Relaxed crystal structures

CuCdSi3As5 (P63/mmc), relaxed in r2SCAN+rVV10:
{"group": "P6_3/mmc", "cell": {"a": 7.376, "c": 8.749}, "sites": [["Cu", "2c", "1/3", "2/3", 0.25], ["Cd", "2a", 0, 0, 0], ["Si", "6h", 0.5244, 0.0488, 0.25], ["As", "4f", "1/3", "2/3", 0.5604], ["As", "6h", 0.1414, 0.2828, 0.25]]}

CuCdSi3As5 (Cc), relaxed in r2SCAN+rVV10:
{"group": "Cc", "cell": {"a": 6.747, "b": 19.959, "c": 6.746, "beta": 107.64}, "sites": [["Cu", "4a", 0, 0.8504, 0], ["Cd", "4a", -0.0128, 0.446, -0.0143], ["Si", "4a", -0.0115, 0.0514, 0.0025], ["Si", "4a", -0.0032, 0.2449, -0.0133], ["Si", "4a", 0.0016, 0.6566, 0.005], ["As", "4a", 0.127, 0.853, 0.3679], ["As", "4a", 0.086, 0.0477, 0.3669], ["As", "4a", 0.1192, 0.2459, 0.3672], ["As", "4a", 0.1268, 0.4399, 0.3883], ["As", "4a", 0.1348, 0.6623, 0.3657]]}

CuCdSi3As5 (P1), relaxed in r2SCAN+rVV10:
{"group": "P1", "cell": {"a": 5.614, "b": 6.761, "c": 6.873, "alpha": 81.2, "beta": 65.87, "gamma": 65.32}, "sites": [["Cd", "1a", 0, 0, 0], ["Cu", "1a", 0.2038, 0.4159, 0.2007], ["Si", "1a", 0.4047, 0.8018, 0.3969], ["Si", "1a", 0.6326, 0.2098, 0.589], ["Si", "1a", 0.815, 0.5971, 0.7899], ["As", "1a", 0.0772, 0.1133, 0.3071], ["As", "1a", 0.2664, 0.4989, 0.4918], ["As", "1a", 0.4942, 0.9034, 0.6741], ["As", "1a", 0.6263, 0.3298, 0.8932], ["As", "1a", 0.8374, 0.678, 0.1017]]}

CuCdSi3As5 (P1), no spin, relaxed in r2SCAN+rVV10:
{"group": "P1", "cell": {"a": 5.633, "b": 6.747, "c": 19.019, "alpha": 87.84, "beta": 81.51, "gamma": 65.38}, "sites": [["Cu", "1a", 0, 0, 0], ["Si", "1a", 0.2683, 0.4015, 0.0631], ["Si", "1a", 0.5417, 0.807, 0.1282], ["Si", "1a", 0.79, 0.2113, 0.1935], ["Cu", "1a", 0.0633, 0.6025, 0.2585], ["Cd", "1a", 0.3167, 0.0044, 0.3255], ["Si", "1a", 0.5821, 0.4046, 0.3936], ["Si", "1a", 0.8579, 0.8077, 0.4607], ["Cu", "1a", 0.1279, 0.2093, 0.5239], ["Si", "1a", 0.3939, 0.6098, 0.5853], ["Si", "1a", 0.6488, 0.0151, 0.655], ["Cd", "1a", 0.9219, 0.4096, 0.7225], ["Cd", "1a", 0.1962, 0.7922, 0.7989], ["Si", "1a", 0.458, 0.1852, 0.8661], ["Si", "1a", 0.7326, 0.5892, 0.9356], ["As", "1a", 0.1515, 0.103, 0.0957], ["As", "1a", 0.4092, 0.5142, 0.1621], ["As", "1a", 0.7085, 0.9009, 0.2202], ["As", "1a", 0.9036, 0.3355, 0.2909], ["As", "1a", 0.1943, 0.6793, 0.3632], ["As", "1a", 0.4899, 0.1075, 0.4315], ["As", "1a", 0.7524, 0.5029, 0.4898], ["As", "1a", 0.0124, 0.916, 0.5581], ["As", "1a", 0.2971, 0.3099, 0.6167], ["As", "1a", 0.5208, 0.7311, 0.6806], ["As", "1a", 0.7707, 0.0996, 0.7614], ["As", "1a", 0.0723, 0.469, 0.8406], ["As", "1a", 0.3626, 0.8922, 0.9075], ["As", "1a", 0.6223, 0.2858, 0.9642], ["As", "1a", 0.8873, 0.7029, 0.0298]]}

CuCdSi3As5 (Pna21), relaxed in r2SCAN+rVV10:
{"group": "Pna2_1", "cell": {"a": 6.732, "b": 19.865, "c": 6.476}, "sites": [["Cu", "4a", 0.1622, 0.0994, 0], ["Si", "4a", 0.172, 0.3005, 0.0035], ["Si", "4a", 0.1698, 0.4956, -0.0076], ["Cd", "4a", 0.1613, 0.6937, 0.0096], ["Si", "4a", 0.1705, 0.9076, -0.0081], ["As", "4a", 0.1533, 0.0875, 0.3646], ["As", "4a", 0.1997, 0.3082, 0.3645], ["As", "4a", 0.1633, 0.5053, 0.3667], ["As", "4a", 0.1661, 0.7004, 0.4092], ["As", "4a", 0.1656, 0.898, 0.3656]]}

CuCdSi3As5 (C2), relaxed in r2SCAN+rVV10:
{"group": "C2", "cell": {"a": 20.058, "b": 5.506, "c": 7.95, "beta": 98.68}, "sites": [["Si", "2a", 0, -0.0269, 0], ["Si", "2b", 0, 0, 0.5], ["Cu", "4c", 0.0998, 0.5003, 0.2982], ["Si", "4c", 0.1975, 0.0168, 0.5868], ["Cd", "4c", 0.3021, 0.4977, 0.9], ["Si", "4c", 0.4065, 0.0004, 0.2162], ["As", "4c", 0.0067, 0.2449, 0.2542], ["As", "4c", 0.0974, 0.7511, 0.5315], ["As", "4c", 0.1903, 0.2569, 0.8264], ["As", "4c", 0.7987, 0.2847, 0.6433], ["As", "4c", 0.9058, 0.7145, 0.9584]]}

CuCdSi3As5 (Fdd2), relaxed in r2SCAN+rVV10:
{"group": "Fdd2", "cell": {"a": 7.955, "b": 39.861, "c": 10.93}, "sites": [["Si", "8a", 0, 0, 0], ["Si", "8a", 0, 0, 0.4912], ["Cu", "16b", 0.2541, 0.0508, 0.2512], ["Si", "16b", 0.2586, 0.0459, 0.7526], ["Cd", "16b", 0.4858, 0.1006, 0], ["Si", "16b", -0.0025, 0.098, 0.0088], ["As", "16b", 0.2556, 0.0028, 0.1248], ["As", "16b", 0.5016, 0.0492, 0.3721], ["As", "16b", 0.0041, 0.0471, 0.3668], ["As", "16b", 0.2288, 0.1022, 0.1425], ["As", "16b", 0.7572, 0.0935, 0.1292]]}

CuCdSi3As5 (P21), relaxed in r2SCAN+rVV10:
{"group": "P2_1", "cell": {"a": 14.381, "b": 5.623, "c": 10.905, "beta": 101.02}, "sites": [["Si", "2a", -0.001, 0.5015, 0.3759], ["Cd", "2a", -0.0099, 0.0016, 0.1242], ["Cd", "2a", 0.1989, 0.008, 0.4303], ["Si", "2a", 0.2096, 0.4883, 0.1798], ["Si", "2a", 0.2098, -0.0019, 0.9233], ["Cu", "2a", 0.2028, 0.5004, 0.6768], ["Si", "2a", 0.4043, 0.5041, 0.4776], ["Cu", "2a", 0.403, -0.0025, 0.223], ["Si", "2a", 0.4006, 0.5, 0.9726], ["Si", "2a", 0.4032, -0.0081, 0.7237], ["As", "2a", 0.1023, 0.7115, 0.2706], ["As", "2a", 0.122, 0.2328, 0.0348], ["As", "2a", 0.1133, 0.7778, 0.7662], ["As", "2a", 0.0909, 0.277, 0.536], ["As", "2a", 0.3141, 0.2631, 0.3241], ["As", "2a", 0.3046, 0.7485, 0.0779], ["As", "2a", 0.303, 0.2521, 0.8177], ["As", "2a", 0.3096, 0.7288, 0.587], ["As", "2a", 0.4986, 0.7516, 0.3721], ["As", "2a", 0.4975, 0.2494, 0.1249]]}

CuCdSi3As5 (Pca21), relaxed in r2SCAN+rVV10:
{"group": "Pca2_1", "cell": {"a": 6.734, "b": 19.931, "c": 12.895}, "sites": [["Cu", "4a", 0.9091, 0.8505, 0], ["Si", "4a", 0.8999, 0.0511, 0.0062], ["Si", "4a", 0.9077, 0.245, 0.0016], ["Cd", "4a", 0.8972, 0.4466, 0.008], ["Si", "4a", 0.907, 0.6572, -0.0002], ["Si", "4a", 0.2361, 0.8427, 0.2507], ["Cd", "4a", 0.2374, 0.0572, 0.2583], ["Si", "4a", 0.253, 0.2548, 0.251], ["Si", "4a", 0.2329, 0.4488, 0.2565], ["Cu", "4a", 0.2403, 0.6504, 0.2546], ["As", "4a", 0.9181, 0.8373, 0.1825], ["As", "4a", 0.8739, 0.0585, 0.1884], ["As", "4a", 0.9135, 0.2544, 0.1911], ["As", "4a", 0.8971, 0.4518, 0.2086], ["As", "4a", 0.9098, 0.6468, 0.1881], ["As", "4a", 0.2625, 0.8516, 0.4368], ["As", "4a", 0.2621, 0.0485, 0.4582], ["As", "4a", 0.2575, 0.2452, 0.4372], ["As", "4a", 0.2424, 0.4399, 0.4365], ["As", "4a", 0.2674, 0.6628, 0.4367]]}

CuCdSi3As5 (C2221), relaxed in r2SCAN+rVV10:
{"group": "C222_1", "cell": {"a": 27.318, "b": 5.621, "c": 5.645}, "sites": [["Cd", "4a", 0.4479, 0, 0], ["Si", "4a", 0.0528, 0, 0], ["Cu", "4a", 0.8476, 0, 0], ["Si", "4a", 0.6508, 0, 0], ["Si", "4a", 0.2474, 0, 0], ["As", "4b", 0, 0.7865, 0.25], ["As", "8c", 0.894, 0.2352, 0.2669], ["As", "8c", 0.3008, 0.2432, 0.2406]]}

CuCdSi3As5 (P1), relaxed in r2SCAN+rVV10:
{"group": "P1", "cell": {"a": 5.632, "b": 6.748, "c": 19.033, "alpha": 87.89, "beta": 81.57, "gamma": 65.39}, "sites": [["Cu", "1a", 0, 0, 0], ["Si", "1a", 0.2753, 0.4009, 0.0629], ["Si", "1a", 0.5369, 0.8105, 0.1298], ["Si", "1a", 0.8, 0.2194, 0.195], ["Cu", "1a", 0.0612, 0.6188, 0.2587], ["Si", "1a", 0.3244, 0.0294, 0.3226], ["Si", "1a", 0.5748, 0.4311, 0.3911], ["Cd", "1a", 0.8405, 0.8354, 0.4586], ["Cu", "1a", 0.1191, 0.2202, 0.5245], ["Si", "1a", 0.3899, 0.614, 0.5875], ["Si", "1a", 0.6579, 0.0152, 0.6558], ["Cd", "1a", 0.9377, 0.4003, 0.723], ["Cd", "1a", 0.2024, 0.7945, 0.7951], ["Si", "1a", 0.4585, 0.1865, 0.8674], ["Si", "1a", 0.7321, 0.5935, 0.9365], ["As", "1a", 0.1509, 0.1037, 0.0952], ["As", "1a", 0.4089, 0.5168, 0.1631], ["As", "1a", 0.6896, 0.9154, 0.226], ["As", "1a", 0.9373, 0.3307, 0.2931], ["As", "1a", 0.2289, 0.7272, 0.3494], ["As", "1a", 0.4281, 0.1574, 0.4197], ["As", "1a", 0.7342, 0.5005, 0.4904], ["As", "1a", 0.0198, 0.9261, 0.5657], ["As", "1a", 0.3039, 0.3069, 0.616], ["As", "1a", 0.5423, 0.7229, 0.681], ["As", "1a", 0.7663, 0.1036, 0.7639], ["As", "1a", 0.0751, 0.4741, 0.8428], ["As", "1a", 0.3609, 0.8932, 0.9079], ["As", "1a", 0.6248, 0.2872, 0.9646], ["As", "1a", 0.8886, 0.7055, 0.0327]]}
